Relaxed structures: Fm-3m ZrB12(111) on C2/m Nb2Se(100)

4 cells of ZrB12(111) on 3 of Nb2Se(100), with [1-21] along [001]; the film is strained by +2.9% and −1.6% in the plane and +0.0% along its normal. The learned potential PET-MAD placed the film on the substrate, for up to three pairs of terminations. DFT then relaxed up to 6 Å on each side of the interface, with the rest of the substrate held and the rest of the film rigid, and the same atoms of each slab alone.

The interface (144 B, 48 Nb, 24 Se and 12 Zr atoms), relaxed in r2SCAN+rVV10:
228
Lattice="0 9.3116 0 -10.2791 0 0 0 0 38.4" pbc="T T F"
Se -8.566 2.308 6.644
Se -5.139 2.308 6.644
Se -1.713 2.308 6.644
Nb -6.854 4.332 6.796
Nb -3.428 4.332 6.796
Nb -0.001 4.332 6.796
Nb -8.564 6.531 7.144
Nb -5.138 6.531 7.144
Nb -1.711 6.531 7.144
Se -6.853 8.538 7.508
Se -3.427 8.538 7.508
Se 0 8.538 7.508
Nb -10.277 1.603 8.628
Nb -6.851 1.603 8.628
Nb -3.425 1.603 8.628
Nb -8.565 3.943 8.999
Nb -5.139 3.943 8.999
Nb -1.712 3.943 8.999
Nb -6.852 6.265 9.296
Nb -3.426 6.265 9.296
Nb 0.001 6.265 9.296
Nb -8.567 8.632 9.585
Nb -5.141 8.632 9.585
Nb -1.714 8.632 9.585
Se -8.566 1.712 10.636
Se -5.139 1.712 10.636
Se -1.713 1.712 10.636
Nb -6.853 3.658 11.418
Nb -3.426 3.658 11.418
Nb 0 3.658 11.418
Nb -8.566 5.97 11.442
Nb -5.14 5.97 11.442
Nb -1.713 5.97 11.442
Se -6.853 7.956 11.569
Se -3.426 7.956 11.569
Se 0 7.956 11.569
Se -6.853 1.972 13.678
Se -3.426 1.972 13.678
Se 0 1.972 13.678
Nb -8.566 3.958 13.806
Nb -5.14 3.958 13.806
Nb -1.713 3.958 13.806
Nb -6.853 6.27 13.829
Nb -3.426 6.27 13.829
Nb 0 6.27 13.829
Se -8.567 8.218 14.519
Se -5.126 8.23 14.542
Se -1.727 8.23 14.542
Nb -8.563 1.315 15.682
Nb -5.109 1.361 15.67
Nb -1.744 1.362 15.67
Nb -10.254 3.644 16.07
Nb -6.875 3.644 16.07
Nb -3.426 3.71 16.079
Nb -8.566 5.917 16.198
Nb -5.105 5.897 16.244
Nb -1.749 5.896 16.245
Nb -6.824 8.249 16.499
Nb -0.03 8.248 16.5
Nb -3.427 8.321 16.546
Se -0.03 1.271 17.649
Se -6.822 1.273 17.65
Se -3.426 1.459 17.68
Se -8.566 7.645 18.331
Se -5.128 7.72 18.41
Se -1.727 7.72 18.411
Nb -5.389 3.368 18.584
Nb -1.458 3.363 18.58
Nb -6.838 5.682 18.567
Nb -0.018 5.683 18.567
Nb -8.567 2.777 18.843
Nb -3.428 5.672 18.979
B -5.257 5.377 20.423
B -1.601 5.377 20.425
B -5.1 8.677 20.421
B -1.766 8.678 20.424
B -4.312 0.842 20.483
B -2.549 0.845 20.484
B -6.854 2.525 20.532
B -0.004 2.522 20.53
B -9.412 7.247 20.463
B -7.725 7.246 20.461
B -5.124 2.355 20.644
B -1.734 2.356 20.641
B -4.309 3.917 20.562
B -2.55 3.917 20.559
B -9.47 4.132 20.568
B -7.67 4.133 20.572
B -9.436 0.936 20.66
B -7.701 0.939 20.659
B -10.183 5.748 20.826
B -6.954 5.748 20.827
B -6.774 8.709 20.828
B -0.091 8.707 20.827
B -4.28 6.833 20.917
B -2.577 6.833 20.916
B -3.431 1.451 21.956
B -9.459 3.076 22.049
B -5.701 6.094 22.003
B -1.156 6.093 22.004
B -10.196 7.368 22.013
B -6.943 7.367 22.012
B -5.247 7.823 21.971
B -1.613 7.822 21.973
B -8.568 1.498 22.122
B -4.308 2.996 22.062
B -2.55 2.995 22.061
B -7.679 3.078 22.052
Zr -6.054 1.178 22.696
Zr -0.806 1.177 22.695
Zr -3.429 5.235 22.692
Zr -8.571 5.446 22.841
B -8.568 0.4 23.431
B -3.43 0.485 23.386
B -5.132 3.487 23.43
B -1.728 3.486 23.431
B -10.268 3.573 23.419
B -6.871 3.574 23.421
B -5.906 5.097 23.418
B -0.951 5.096 23.418
B -9.442 8.073 23.382
B -7.697 8.073 23.38
B -4.333 8.266 23.379
B -2.528 8.266 23.379
B -9.448 0.989 24.863
B -7.692 0.989 24.865
B -4.309 0.989 24.863
B -2.552 0.989 24.865
B -10.26 2.486 24.856
B -6.88 2.487 24.86
B -5.121 2.486 24.856
B -1.74 2.487 24.86
B -9.405 4.065 24.859
B -7.735 4.067 24.86
B -4.266 4.065 24.859
B -2.596 4.067 24.86
B -10.262 5.645 24.865
B -6.878 5.644 24.863
B -5.122 5.645 24.865
B -1.739 5.644 24.863
B -9.45 7.142 24.86
B -7.691 7.142 24.856
B -4.31 7.142 24.86
B -2.551 7.142 24.856
B -6.835 8.721 24.859
B -5.165 8.722 24.86
B -1.696 8.721 24.859
B -0.026 8.722 24.86
B -5.999 3.019 26.307
B -0.86 3.019 26.307
B -10.262 4.587 26.31
B -6.874 4.591 26.308
B -5.123 4.587 26.31
B -1.735 4.591 26.308
B -8.569 7.675 26.307
B -3.429 7.675 26.307
B -9.444 9.247 26.308
B -7.693 9.243 26.31
B -4.304 9.247 26.308
B -2.553 9.243 26.31
Zr -8.57 2.514 26.994
Zr -3.43 2.514 26.994
Zr -6 7.17 26.994
Zr -0.861 7.17 26.994
B -10.262 0.456 27.668
B -6.878 0.456 27.671
B -5.122 0.456 27.668
B -1.738 0.456 27.671
B -6 2.018 27.676
B -0.86 2.018 27.676
B -9.447 5.111 27.671
B -7.692 5.112 27.668
B -4.308 5.111 27.671
B -2.552 5.112 27.668
B -8.569 6.674 27.676
B -3.43 6.674 27.676
B -9.408 0.977 29.125
B -7.737 0.978 29.126
B -4.269 0.977 29.125
B -2.598 0.978 29.126
B -10.263 2.563 29.124
B -6.88 2.562 29.121
B -5.123 2.563 29.124
B -1.741 2.562 29.121
B -9.45 4.068 29.114
B -7.694 4.066 29.11
B -4.31 4.068 29.114
B -2.554 4.066 29.11
B -6.838 5.633 29.125
B -5.168 5.634 29.126
B -1.699 5.633 29.125
B -0.028 5.634 29.126
B -9.45 7.217 29.121
B -7.693 7.219 29.124
B -4.311 7.217 29.121
B -2.554 7.219 29.124
B -10.264 8.721 29.11
B -6.88 8.723 29.114
B -5.124 8.721 29.11
B -1.74 8.723 29.114
B -10.274 1.51 30.585
B -6.863 1.514 30.582
B -5.134 1.51 30.585
B -1.723 1.514 30.582
B -8.569 4.647 30.574
B -3.429 4.647 30.574
B -9.433 6.17 30.582
B -7.704 6.165 30.585
B -4.293 6.17 30.582
B -2.565 6.165 30.585
B -5.999 9.303 30.574
B -0.86 9.303 30.574
Zr -6.003 4.043 31.021
Zr -0.864 4.043 31.021
Zr -8.573 8.699 31.021
Zr -3.433 8.699 31.021
B -9.368 2.149 31.804
B -4.229 2.149 31.804
B -7.763 2.15 31.81
B -2.623 2.15 31.81
B -8.566 3.535 31.817
B -3.427 3.535 31.817
B -6.799 6.805 31.804
B -5.193 6.806 31.81
B -1.659 6.805 31.804
B -0.053 6.806 31.81
B -5.997 8.191 31.817
B -0.857 8.191 31.817

The strained slab of Fm-3m ZrB12(111) alone (144 B and 12 Zr atoms), relaxed in r2SCAN+rVV10:
156
Lattice="0 9.3116 0 -10.2791 0 0 0 0 25.6" pbc="T T F"
B -9.28 0.85 7.13
B -4.126 0.835 7.1
B -9.561 4.019 7.076
B -4.415 4.032 7.061
B -5.261 5.507 7.131
B -0.134 5.496 7.1
B -10.132 8.689 7.059
B -4.988 8.676 7.073
B -7.502 0.924 7.317
B -2.355 0.908 7.267
B -6.684 2.378 7.344
B -7.045 5.576 7.318
B -1.911 5.561 7.27
B -7.852 7.037 7.344
B -4.964 2.318 7.423
B -1.576 2.378 7.378
B -2.697 4.053 7.396
B -9.576 6.974 7.413
B -2.683 7.035 7.38
B -1.569 8.709 7.388
B -10.124 2.325 7.475
B -7.859 4.066 7.466
B -4.419 6.979 7.47
B -6.686 8.721 7.458
B -8.717 1.616 8.64
B -3.527 1.618 8.608
B -4.105 3.295 8.649
B -5.834 6.271 8.639
B -0.749 6.273 8.608
B -9.219 3.316 8.656
B -0.153 7.944 8.65
B -5.321 7.969 8.656
B -7.538 2.983 8.75
B -2.41 3.053 8.763
B -7.003 7.648 8.751
B -1.851 7.716 8.763
Zr -6.042 1.042 9.517
Zr -0.933 0.991 9.477
Zr -8.51 5.719 9.519
Zr -3.333 5.661 9.481
B -8.618 0.591 10.061
B -3.471 0.608 10.055
B -6.77 3.645 10.093
B -10.151 3.738 10.06
B -5.017 3.714 10.06
B -1.627 3.662 10.1
B -5.932 5.247 10.061
B -0.799 5.264 10.055
B -7.772 8.307 10.093
B -2.636 8.322 10.099
B -9.525 8.364 10.063
B -4.392 8.389 10.062
B -9.437 1.143 11.535
B -7.68 1.143 11.537
B -4.297 1.143 11.535
B -2.541 1.143 11.537
B -10.249 2.64 11.529
B -6.868 2.641 11.532
B -5.109 2.64 11.529
B -1.729 2.641 11.532
B -9.394 4.22 11.531
B -7.723 4.221 11.533
B -4.254 4.22 11.531
B -2.584 4.221 11.533
B -10.25 5.799 11.537
B -6.867 5.799 11.535
B -5.11 5.799 11.537
B -1.727 5.799 11.535
B -9.438 7.297 11.532
B -7.679 7.296 11.529
B -4.298 7.297 11.532
B -2.539 7.296 11.529
B -6.824 8.875 11.531
B -5.154 8.877 11.533
B -1.684 8.875 11.531
B -0.014 8.877 11.533
B -9.432 0.089 12.981
B -7.681 0.086 12.983
B -4.293 0.089 12.981
B -2.542 0.086 12.983
B -5.988 3.174 12.98
B -0.848 3.174 12.98
B -10.251 4.742 12.983
B -6.862 4.745 12.981
B -5.111 4.742 12.983
B -1.723 4.745 12.981
B -8.557 7.829 12.98
B -3.418 7.829 12.98
Zr -8.558 2.668 13.667
Zr -3.419 2.668 13.667
Zr -5.988 7.324 13.667
Zr -0.849 7.324 13.667
B -10.25 0.61 14.34
B -6.866 0.61 14.343
B -5.11 0.61 14.34
B -1.726 0.61 14.343
B -5.988 2.173 14.348
B -0.848 2.173 14.348
B -9.436 5.266 14.343
B -7.68 5.266 14.34
B -4.296 5.266 14.343
B -2.541 5.266 14.34
B -8.558 6.828 14.348
B -3.418 6.828 14.348
B -9.396 1.131 15.797
B -7.726 1.133 15.798
B -4.257 1.131 15.797
B -2.586 1.133 15.798
B -10.251 2.718 15.797
B -6.869 2.716 15.793
B -5.112 2.718 15.797
B -1.729 2.716 15.793
B -9.438 4.222 15.787
B -7.682 4.22 15.783
B -4.298 4.222 15.787
B -2.543 4.22 15.783
B -6.827 5.787 15.797
B -5.156 5.788 15.798
B -1.687 5.787 15.797
B -0.016 5.788 15.798
B -9.439 7.372 15.793
B -7.681 7.373 15.797
B -4.299 7.372 15.793
B -2.542 7.373 15.797
B -10.252 8.875 15.783
B -6.868 8.878 15.787
B -5.112 8.875 15.783
B -1.729 8.878 15.787
B -5.987 0.145 17.247
B -0.848 0.145 17.247
B -8.557 4.801 17.247
B -3.418 4.801 17.247
B -10.262 1.664 17.258
B -6.851 1.669 17.255
B -5.123 1.664 17.258
B -1.712 1.669 17.255
B -9.421 6.324 17.255
B -7.693 6.319 17.258
B -4.282 6.324 17.255
B -2.553 6.319 17.258
Zr -5.991 4.197 17.694
Zr -0.852 4.197 17.694
Zr -8.561 8.853 17.694
Zr -3.422 8.853 17.694
B -9.357 2.303 18.477
B -7.751 2.304 18.483
B -4.217 2.303 18.477
B -2.612 2.304 18.483
B -8.555 3.689 18.489
B -3.415 3.689 18.489
B -6.787 6.959 18.477
B -5.181 6.96 18.483
B -1.647 6.959 18.477
B -0.042 6.96 18.483
B -5.985 8.345 18.489
B -0.846 8.345 18.489

The interface (144 B, 48 Nb, 24 Se and 12 Zr atoms), relaxed in r2SCAN+rVV10:
228
Lattice="0 9.3116 0 -10.2791 0 0 0 0 38.4" pbc="T T F"
Se -8.566 2.308 6.632
Se -5.139 2.308 6.632
Se -1.713 2.308 6.632
Nb -6.854 4.332 6.784
Nb -3.428 4.332 6.784
Nb -0.001 4.332 6.784
Nb -8.564 6.531 7.132
Nb -5.138 6.531 7.132
Nb -1.711 6.531 7.132
Se -6.853 8.538 7.496
Se -3.427 8.538 7.496
Se 0 8.538 7.496
Nb -10.277 1.603 8.616
Nb -6.851 1.603 8.616
Nb -3.425 1.603 8.616
Nb -8.565 3.943 8.987
Nb -5.139 3.943 8.987
Nb -1.712 3.943 8.987
Nb -6.852 6.265 9.284
Nb -3.426 6.265 9.284
Nb 0.001 6.265 9.284
Nb -8.567 8.632 9.573
Nb -5.141 8.632 9.573
Nb -1.714 8.632 9.573
Se -8.566 1.712 10.624
Se -5.139 1.712 10.624
Se -1.713 1.712 10.624
Nb -6.853 3.658 11.406
Nb -3.426 3.658 11.406
Nb 0 3.658 11.406
Nb -8.566 5.97 11.43
Nb -5.14 5.97 11.43
Nb -1.713 5.97 11.43
Se -6.853 7.956 11.557
Se -3.426 7.956 11.557
Se 0 7.956 11.557
Se -6.853 1.972 13.666
Se -3.426 1.972 13.666
Se 0 1.972 13.666
Nb -8.566 3.958 13.794
Nb -5.14 3.958 13.794
Nb -1.713 3.958 13.794
Nb -6.853 6.27 13.817
Nb -3.426 6.27 13.817
Nb 0 6.27 13.817
Se -8.559 8.2 14.607
Se -5.155 8.205 14.597
Se -1.701 8.208 14.564
Nb -8.568 1.324 15.636
Nb -5.141 1.329 15.605
Nb -1.674 1.328 15.617
Nb -10.26 3.641 16.034
Nb -3.412 3.639 15.994
Nb -6.862 3.654 16
Nb -8.559 5.919 16.219
Nb -5.111 5.914 16.203
Nb -1.739 5.914 16.171
Nb -6.843 8.283 16.64
Nb -3.409 8.279 16.587
Nb -0.023 8.269 16.601
Se -6.835 1.359 17.648
Se -3.416 1.367 17.619
Se -10.244 1.343 17.665
Nb -5.15 3.253 18.228
Nb -1.642 3.2 18.274
Nb -6.839 5.752 18.377
Nb -8.494 3.274 18.525
Nb -3.453 5.571 18.542
Nb -0.1 5.651 18.461
Se -8.625 7.658 18.581
Se -5.017 7.799 18.584
Se -1.776 7.756 18.567
B -1.654 4.591 20.148
B -10.149 4.144 20.218
B -6.562 4.202 20.201
B -8.373 1.268 20.312
B -4.807 4.349 20.306
B -2.325 8.891 20.345
B -3.106 1.11 20.378
B -5.758 5.757 20.44
B -4.043 8.964 20.397
B -9.089 9.091 20.507
B -0.549 5.785 20.597
B -7.431 0.008 20.681
Zr -0.556 1.576 21.227
Zr -5.729 1.739 21.235
Zr -8.368 6.142 21.216
Zr -3.172 6.283 21.379
B -7.45 3.758 21.639
B -2.283 3.845 21.646
B -8.335 2.215 21.75
B -3.111 2.24 21.678
B -9.24 3.765 21.653
B -4.033 3.78 21.711
B -5.762 6.854 21.737
B -10.009 8.42 21.712
B -4.83 8.385 21.731
B -1.489 8.382 21.712
B -6.568 8.452 21.748
B -0.565 6.859 21.83
B -4.877 0.147 23.148
B -10.041 3.185 23.132
B -6.586 3.225 23.15
B -1.432 3.193 23.093
B -7.438 4.792 23.145
B -9.984 0.124 23.188
B -6.63 0.143 23.209
B -1.466 0.129 23.171
B -9.18 1.623 23.205
B -7.428 1.649 23.205
B -2.288 1.628 23.17
B -4.046 1.655 23.152
B -4.907 3.226 23.158
B -9.201 4.773 23.18
B -4.048 4.792 23.204
B -2.274 4.787 23.193
B -6.62 6.291 23.194
B -4.868 6.306 23.221
B -9.143 7.838 23.157
B -7.475 7.851 23.166
B -4.002 7.885 23.216
B -2.328 7.873 23.206
B -10.001 6.277 23.262
B -1.475 6.297 23.254
B -9.189 2.687 24.624
B -7.424 2.686 24.634
B -4.04 2.679 24.619
B -2.268 2.69 24.61
B -8.295 4.238 24.622
B -3.158 4.238 24.637
B -9.979 7.357 24.649
B -6.621 7.35 24.632
B -5.72 8.906 24.636
B -0.589 8.902 24.634
B -4.865 7.343 24.65
B -1.458 7.345 24.656
Zr -8.298 0.092 25.312
Zr -3.158 0.092 25.312
Zr -5.728 4.748 25.312
Zr -0.588 4.748 25.312
B -5.726 0.6 25.998
B -0.587 0.6 25.998
B -9.992 2.17 25.994
B -6.602 2.169 25.997
B -4.852 2.17 25.994
B -1.462 2.169 25.997
B -8.296 5.255 25.998
B -3.157 5.255 25.998
B -9.172 6.825 25.997
B -7.422 6.825 25.994
B -4.032 6.825 25.997
B -2.282 6.825 25.994
B -9.989 0.065 27.449
B -6.606 0.066 27.447
B -4.85 0.065 27.449
B -1.466 0.066 27.447
B -9.133 1.645 27.443
B -7.463 1.643 27.444
B -3.993 1.645 27.443
B -2.323 1.643 27.444
B -9.988 3.224 27.441
B -6.607 3.223 27.444
B -4.848 3.224 27.441
B -1.468 3.223 27.444
B -9.176 4.721 27.447
B -7.419 4.721 27.449
B -4.036 4.721 27.447
B -2.28 4.721 27.449
B -10.033 6.299 27.444
B -6.563 6.3 27.443
B -4.893 6.299 27.444
B -1.423 6.3 27.443
B -9.177 7.879 27.444
B -7.418 7.88 27.441
B -4.038 7.879 27.444
B -2.279 7.88 27.441
B -9.976 1.149 28.885
B -6.585 1.11 28.87
B -4.836 1.149 28.885
B -1.446 1.11 28.87
B -5.744 2.681 28.911
B -0.605 2.681 28.911
B -9.155 5.766 28.87
B -7.406 5.804 28.885
B -4.015 5.766 28.87
B -2.266 5.804 28.885
B -8.314 7.337 28.911
B -3.175 7.337 28.911
Zr -8.317 2.971 29.554
Zr -3.178 2.971 29.554
Zr -5.747 7.627 29.554
Zr -0.608 7.627 29.554
B -7.403 0.553 30.207
B -2.264 0.553 30.207
B -9.973 5.209 30.207
B -4.833 5.209 30.207
B -9.127 0.639 30.261
B -3.987 0.639 30.261
B -5.756 3.689 30.337
B -0.616 3.689 30.337
B -6.557 5.295 30.261
B -1.417 5.295 30.261
B -8.326 8.345 30.337
B -3.186 8.345 30.337
B -9.228 4.405 31.546
B -7.442 4.432 31.526
B -4.088 4.405 31.546
B -2.303 4.432 31.526
B -10.012 9.088 31.526
B -6.658 9.061 31.546
B -4.872 9.088 31.526
B -1.518 9.061 31.546
B -7.553 1.456 31.733
B -2.414 1.456 31.733
B -6.7 2.928 31.73
B -1.56 2.928 31.73
B -10.123 6.112 31.733
B -4.983 6.112 31.733
B -9.27 7.583 31.73
B -4.13 7.583 31.73
B -10.051 2.948 31.813
B -4.911 2.948 31.813
B -7.481 7.604 31.813
B -2.341 7.604 31.813
B -9.256 1.457 31.851
B -4.117 1.457 31.851
B -6.686 6.113 31.851
B -1.547 6.113 31.851

The strained slab of Fm-3m ZrB12(111) alone (144 B and 12 Zr atoms), relaxed in r2SCAN+rVV10:
156
Lattice="0 9.3116 0 -10.2791 0 0 0 0 25.6" pbc="T T F"
B -8.254 1.129 7.106
B -3.114 1.129 7.106
B -10.019 4.404 7.13
B -6.498 4.408 7.128
B -4.879 4.403 7.13
B -1.359 4.409 7.128
B -5.684 5.783 7.106
B -0.544 5.784 7.106
B -9.069 9.066 7.128
B -7.449 9.061 7.13
B -3.929 9.066 7.128
B -2.309 9.061 7.13
Zr -5.694 1.606 7.878
Zr -0.554 1.605 7.878
Zr -8.264 6.259 7.879
Zr -3.124 6.259 7.879
B -9.123 3.756 8.348
B -7.395 3.76 8.346
B -3.984 3.756 8.348
B -2.255 3.761 8.346
B -9.964 8.416 8.345
B -6.554 8.412 8.348
B -4.825 8.416 8.345
B -1.414 8.412 8.348
B -8.255 2.235 8.363
B -3.115 2.235 8.363
B -5.685 6.891 8.362
B -0.546 6.891 8.362
B -9.95 0.14 9.806
B -6.567 0.138 9.811
B -4.811 0.14 9.806
B -1.427 0.138 9.811
B -9.136 1.647 9.822
B -7.381 1.645 9.822
B -3.996 1.647 9.822
B -2.242 1.645 9.822
B -9.994 3.213 9.798
B -6.526 3.213 9.797
B -4.855 3.213 9.799
B -1.387 3.213 9.797
B -9.137 4.794 9.811
B -7.381 4.796 9.806
B -3.997 4.794 9.811
B -2.241 4.796 9.806
B -9.951 6.3 9.822
B -6.566 6.303 9.822
B -4.812 6.3 9.822
B -1.426 6.303 9.822
B -9.096 7.868 9.797
B -7.424 7.869 9.798
B -3.957 7.869 9.797
B -2.285 7.869 9.798
B -9.141 2.687 11.264
B -7.378 2.684 11.265
B -4.002 2.687 11.264
B -2.239 2.684 11.265
B -8.255 4.245 11.263
B -3.116 4.245 11.263
B -9.948 7.34 11.265
B -6.572 7.343 11.264
B -4.808 7.34 11.265
B -1.432 7.343 11.264
B -5.685 8.9 11.263
B -0.546 8.9 11.263
Zr -8.258 0.089 11.944
Zr -3.119 0.089 11.944
Zr -5.689 4.745 11.944
Zr -0.549 4.745 11.944
B -5.687 0.596 12.629
B -0.548 0.596 12.629
B -9.953 2.166 12.626
B -6.563 2.166 12.628
B -4.813 2.166 12.626
B -1.423 2.166 12.628
B -8.257 5.252 12.629
B -3.117 5.252 12.629
B -9.133 6.822 12.628
B -7.383 6.822 12.626
B -3.993 6.822 12.628
B -2.243 6.822 12.626
B -9.95 0.062 14.08
B -6.567 0.062 14.078
B -4.81 0.062 14.08
B -1.427 0.062 14.078
B -9.094 1.641 14.074
B -7.424 1.64 14.076
B -3.954 1.641 14.074
B -2.284 1.64 14.076
B -9.949 3.221 14.072
B -6.568 3.22 14.075
B -4.809 3.221 14.072
B -1.429 3.22 14.075
B -9.136 4.718 14.078
B -7.38 4.718 14.08
B -3.997 4.718 14.078
B -2.241 4.718 14.08
B -9.993 6.296 14.076
B -6.524 6.297 14.074
B -4.854 6.296 14.076
B -1.384 6.297 14.074
B -9.138 7.876 14.075
B -7.379 7.877 14.072
B -3.998 7.876 14.075
B -2.239 7.877 14.072
B -9.936 1.145 15.517
B -6.546 1.107 15.501
B -4.797 1.145 15.517
B -1.406 1.107 15.501
B -5.705 2.678 15.543
B -0.566 2.678 15.543
B -9.116 5.763 15.501
B -7.367 5.801 15.517
B -3.976 5.763 15.501
B -2.227 5.801 15.517
B -8.275 7.334 15.543
B -3.135 7.334 15.543
Zr -8.278 2.968 16.185
Zr -3.138 2.968 16.185
Zr -5.708 7.623 16.185
Zr -0.569 7.623 16.185
B -7.364 0.55 16.838
B -2.224 0.55 16.838
B -9.934 5.206 16.838
B -4.794 5.206 16.838
B -9.087 0.636 16.892
B -3.948 0.636 16.892
B -6.518 5.291 16.892
B -1.378 5.291 16.892
B -5.717 3.686 16.968
B -0.577 3.686 16.968
B -8.286 8.341 16.968
B -3.147 8.341 16.968
B -9.188 4.402 18.177
B -7.403 4.429 18.157
B -4.049 4.402 18.177
B -2.263 4.429 18.157
B -9.973 9.085 18.157
B -6.619 9.057 18.177
B -4.833 9.085 18.157
B -1.479 9.057 18.177
B -7.514 1.453 18.364
B -2.374 1.453 18.364
B -10.011 2.945 18.445
B -6.661 2.924 18.361
B -4.872 2.945 18.445
B -1.521 2.924 18.361
B -10.084 6.109 18.364
B -4.944 6.109 18.364
B -9.23 7.58 18.361
B -7.442 7.601 18.445
B -4.091 7.58 18.361
B -2.302 7.601 18.445
B -9.217 1.454 18.482
B -4.077 1.454 18.482
B -6.647 6.109 18.482
B -1.508 6.109 18.482
